Relaxed structures from a DFT study of a free-standing 1.83 nm thick (110) film of Al (Fm-3m); 13 atomic layers

They can include metastable forms, forms that only their symmetry keeps from distorting, and reference structures, such as a clean host or a free molecule. Many lattices were held, and may come from another functional.

A film (13 Al atoms), relaxed in PBEsol:
13
Lattice="2.8202 0 0 0 3.9884 0 0 0 31.9" pbc="T T F"
Al 0 0 7.428
Al 1.41 1.994 8.755
Al 0 0 10.231
Al 1.41 1.994 11.632
Al 0 0 13.092
Al 1.41 1.994 14.523
Al 0 0 15.95
Al 1.41 1.994 17.377
Al 0 0 18.808
Al 1.41 1.994 20.268
Al 0 0 21.669
Al 1.41 1.994 23.145
Al 0 0 24.472

A film (13 Al atoms), relaxed in r2SCAN:
13
Lattice="2.8202 0 0 0 3.9884 0 0 0 31.9" pbc="T T F"
Al 0 0 7.524
Al 1.41 1.994 8.843
Al 0 0 10.293
Al 1.41 1.994 11.686
Al 0 0 13.119
Al 1.41 1.994 14.538
Al 0 0 15.95
Al 1.41 1.994 17.362
Al 0 0 18.781
Al 1.41 1.994 20.214
Al 0 0 21.607
Al 1.41 1.994 23.057
Al 0 0 24.376
